Relaxed structures: Ba3Ga2Ge2

In Ba3Ga2Ge2, one Ga atom in 10 was replaced by Zn, Sn or Pb. All runs used one cell of 35 atoms, in which the atoms and the lattice relaxed.

Zn substituting for Ga in Ba3Ga2Ge2 (Immm), 1 in 10, relaxed in r2SCAN:
35
Lattice="8.6887 -5.0737 0 4.3447 10.148 0 6.5167 2.5371 9.9306" pbc="T T T"
Ba 8.686 -5.052 0.003
Ba 4.347 -0.022 0.003
Ba 4.345 5.074 0.015
Ga 6.517 -2.537 1.214
Ga 2.174 2.532 1.237
Ga 6.522 2.518 1.231
Ga 10.856 2.556 1.231
Ga 6.515 7.616 1.237
Ge 4.353 2.53 2.647
Ge 8.689 2.537 2.645
Ge 13.025 2.544 2.647
Ge 8.695 -2.542 2.66
Ge 8.683 7.616 2.66
Ba 6.522 -0.011 3.609
Ba 10.856 0.001 3.615
Ba 6.521 5.074 3.615
Ba 10.855 5.085 3.609
Ba 6.517 10.148 3.626
Ba 13.035 -2.518 6.309
Ba 8.689 2.537 6.315
Ba 13.032 2.519 6.309
Ba 8.68 7.601 6.321
Ba 13.043 7.621 6.321
Ge 10.849 0.004 7.28
Ge 6.529 5.07 7.28
Ge 10.875 5.071 7.295
Ge 15.206 5.074 7.288
Ge 10.848 10.151 7.295
Zn 13.033 0 8.668
Ga 8.701 5.073 8.691
Ga 13.04 5.08 8.697
Ga 17.372 5.069 8.697
Ga 13.022 10.149 8.691
Ba 15.209 2.515 9.928
Ba 15.202 7.634 9.928

Zn substituting for Ga in Ba3Ga2Ge2 (Immm), 1 in 10, relaxed in PBEsol:
35
Lattice="8.5735 -4.9619 0 4.2874 9.9248 0 6.4304 2.4815 9.8606" pbc="T T T"
Ba 4.287 4.963 0.018
Ga 6.43 -2.481 1.225
Ga 2.149 2.465 1.238
Ga 6.436 2.461 1.235
Ga 10.712 2.502 1.235
Ga 6.425 7.46 1.238
Ge 4.295 2.474 2.642
Ge 8.574 2.482 2.645
Ge 12.852 2.489 2.642
Ge 8.574 -2.486 2.658
Ge 8.574 7.449 2.658
Ba 6.438 -0.004 3.624
Ba 10.71 -0.002 3.613
Ba 6.438 4.965 3.613
Ba 10.709 4.967 3.624
Ba 6.431 9.925 3.623
Ba 12.861 -2.462 6.232
Ba 8.574 2.482 6.248
Ba 12.86 2.463 6.232
Ba 8.563 7.436 6.251
Ba 12.873 7.452 6.251
Ge 10.709 0.005 7.214
Ge 6.438 4.958 7.214
Ge 10.731 4.961 7.228
Ge 15.004 4.963 7.218
Ge 10.705 9.927 7.228
Zn 12.861 0.001 8.593
Ga 8.589 4.969 8.619
Ga 12.868 4.97 8.626
Ga 17.141 4.956 8.626
Ga 12.846 9.919 8.619
Ba 14.996 -2.448 9.854
Ba 10.725 2.449 9.854
Ba 15.004 2.456 9.856
Ba 15.004 7.47 9.856

Sn substituting for Ga in Ba3Ga2Ge2 (Immm), 1 in 10, relaxed in r2SCAN:
35
Lattice="8.6755 -5.1049 0 4.3374 10.2092 0 6.5065 2.5522 9.9541" pbc="T T T"
Ba 4.335 0.006 0
Ba 8.672 0.014 0.004
Ba 4.338 5.105 0.005
Ba 8.679 5.09 0.004
Ba 4.34 10.203 0
Ga 2.164 2.545 1.235
Ga 6.501 2.537 1.24
Ga 10.849 2.567 1.24
Ga 6.511 7.664 1.235
Ga 6.507 -2.553 1.422
Ge 8.693 -2.554 2.7
Ge 13.017 2.549 2.655
Ge 4.334 2.555 2.655
Ge 8.675 2.552 2.659
Ge 8.657 7.658 2.7
Ba 10.846 0.004 3.614
Ba 6.505 5.1 3.614
Ba 6.506 10.209 3.618
Ba 6.52 0.049 3.67
Ba 10.831 5.056 3.67
Ba 12.998 -2.584 6.305
Ba 8.675 2.552 6.306
Ba 13.028 2.583 6.305
Ba 12.987 7.624 6.32
Ba 8.701 7.69 6.32
Ge 10.733 -0.011 7.185
Ge 6.618 5.115 7.185
Ge 10.844 5.101 7.296
Ge 15.182 5.104 7.296
Ge 10.844 10.212 7.296
Sn 13.013 0 8.703
Ga 8.691 5.099 8.708
Ga 13.012 5.091 8.719
Ga 17.351 5.117 8.719
Ga 12.997 10.214 8.708

Sn substituting for Ga in Ba3Ga2Ge2 (Immm), 1 in 10, relaxed in PBEsol:
35
Lattice="8.5823 -4.9932 0 4.291 9.9861 0 6.4367 2.4965 9.875" pbc="T T T"
Ba 4.284 0.01 0.002
Ba 8.585 0.016 0.009
Ba 8.58 4.977 0.009
Ba 4.298 9.976 0.002
Ga 2.141 2.49 1.234
Ga 6.432 2.487 1.239
Ga 10.733 2.506 1.239
Ga 6.441 7.496 1.234
Ga 6.437 -2.497 1.411
Ge 4.287 2.497 2.644
Ge 8.582 2.496 2.648
Ge 12.877 2.496 2.644
Ge 8.605 -2.496 2.692
Ge 8.56 7.489 2.692
Ba 10.731 0.004 3.609
Ba 6.434 4.989 3.609
Ba 6.437 9.986 3.615
Ba 6.449 0.042 3.661
Ba 10.716 4.951 3.661
Ba 12.861 -2.526 6.228
Ba 8.582 2.496 6.231
Ba 12.886 2.526 6.228
Ba 8.61 7.522 6.247
Ba 12.846 7.457 6.247
Ge 10.622 -0.012 7.118
Ge 6.542 5.004 7.118
Ge 10.727 4.987 7.225
Ge 15.019 4.993 7.228
Ge 10.728 9.992 7.225
Sn 12.873 0 8.63
Ga 8.594 4.989 8.632
Ga 12.873 4.972 8.641
Ga 17.165 5.014 8.641
Ga 12.862 9.991 8.632
Ba 10.728 7.49 9.872

Pb substituting for Ga in Ba3Ga2Ge2 (Immm), 1 in 10, relaxed in r2SCAN:
35
Lattice="8.6978 -5.1042 0 4.3496 10.2097 0 6.5237 2.5527 9.9749" pbc="T T T"
Ba 4.344 0.007 0.004
Ba 8.699 0.015 0.007
Ba 4.349 5.105 0.005
Ba 8.697 5.091 0.007
Ba 4.355 10.203 0.004
Ga 2.17 2.54 1.229
Ga 6.519 2.537 1.238
Ga 10.878 2.568 1.238
Ga 6.529 7.67 1.229
Ga 6.523 -2.552 1.504
Ge 8.731 -2.555 2.73
Ge 4.346 2.553 2.653
Ge 8.698 2.553 2.654
Ge 13.05 2.553 2.653
Ge 8.665 7.661 2.73
Ba 10.875 0.006 3.614
Ba 6.522 5.1 3.614
Ba 6.524 10.21 3.625
Ba 6.543 0.068 3.688
Ba 10.854 5.037 3.688
Ba 13.023 -2.579 6.32
Ba 8.698 2.553 6.305
Ba 13.072 2.581 6.32
Ba 13.012 7.615 6.329
Ba 8.734 7.7 6.329
Ge 10.703 -0.014 7.15
Ge 6.693 5.12 7.15
Ge 10.881 5.097 7.32
Ge 15.222 5.106 7.321
Ge 10.866 10.218 7.32
Pb 13.047 0.001 8.737
Ga 8.722 5.098 8.715
Ga 13.049 5.082 8.739
Ga 17.395 5.129 8.739
Ga 13.025 10.217 8.715

Pb substituting for Ga in Ba3Ga2Ge2 (Immm), 1 in 10, relaxed in PBEsol:
35
Lattice="8.6033 -4.9952 0 4.3027 9.9923 0 6.453 2.4985 9.8922" pbc="T T T"
Ba 4.29 0.013 0.007
Ba 8.613 0.019 0.014
Ba 8.595 4.979 0.014
Ba 4.315 9.98 0.007
Ga 2.147 2.488 1.23
Ga 6.447 2.487 1.237
Ga 10.761 2.51 1.237
Ga 6.458 7.504 1.23
Ga 6.453 -2.497 1.488
Ge 4.298 2.496 2.642
Ge 8.604 2.499 2.644
Ge 12.91 2.502 2.642
Ge 8.642 -2.497 2.72
Ge 8.566 7.494 2.72
Ba 10.76 0.007 3.606
Ba 6.448 4.99 3.606
Ba 6.454 9.992 3.621
Ba 6.471 0.06 3.675
Ba 10.737 4.937 3.675
Ba 12.884 -2.528 6.236
Ba 8.604 2.499 6.23
Ba 12.927 2.53 6.236
Ba 8.642 7.537 6.256
Ba 12.868 7.452 6.256
Ge 10.598 -0.016 7.084
Ge 6.61 5.014 7.084
Ge 10.76 4.985 7.245
Ge 15.057 4.997 7.249
Ge 10.751 10.005 7.245
Ga 8.621 4.99 8.639
Ga 12.89 10 8.639
Pb 12.906 0.001 8.659
Ga 12.908 4.965 8.658
Ga 17.206 5.03 8.658
Ba 10.755 7.495 9.888

Pb substituting for Ga in Ba3Ga2Ge2 (Immm), 1 in 10, relaxed in HISS:
35
Lattice="8.6693 -5.1204 0 4.3346 10.2408 0 6.502 2.5602 9.939" pbc="T T T"
Ba 4.33 0.006 0.001
Ba 8.666 0.014 0.001
Ba 4.335 5.12 0.009
Ba 8.673 5.106 0.001
Ba 4.339 10.235 0.001
Ga 2.162 2.547 1.223
Ga 6.496 2.546 1.23
Ga 10.842 2.574 1.23
Ga 6.507 7.694 1.223
Ga 6.502 -2.56 1.48
Ge 4.331 2.562 2.638
Ge 8.669 2.56 2.639
Ge 13.008 2.558 2.638
Ge 8.698 -2.564 2.701
Ge 8.641 7.684 2.701
Ba 10.838 0.005 3.591
Ba 6.5 5.115 3.591
Ba 6.502 10.241 3.602
Ba 6.519 0.073 3.669
Ba 10.82 5.048 3.669
Ba 12.981 -2.586 6.311
Ba 8.669 2.56 6.294
Ba 13.027 2.586 6.311
Ba 12.971 7.638 6.319
Ba 8.702 7.723 6.319
Ge 10.679 -0.016 7.146
Ge 6.66 5.136 7.146
Ge 10.842 5.113 7.299
Ge 15.171 5.12 7.298
Ge 10.832 10.248 7.299
Pb 13.004 0 8.708
Ga 8.693 5.111 8.69
Ga 13.005 5.098 8.709
Ga 17.337 5.143 8.709
Ga 12.981 10.25 8.69
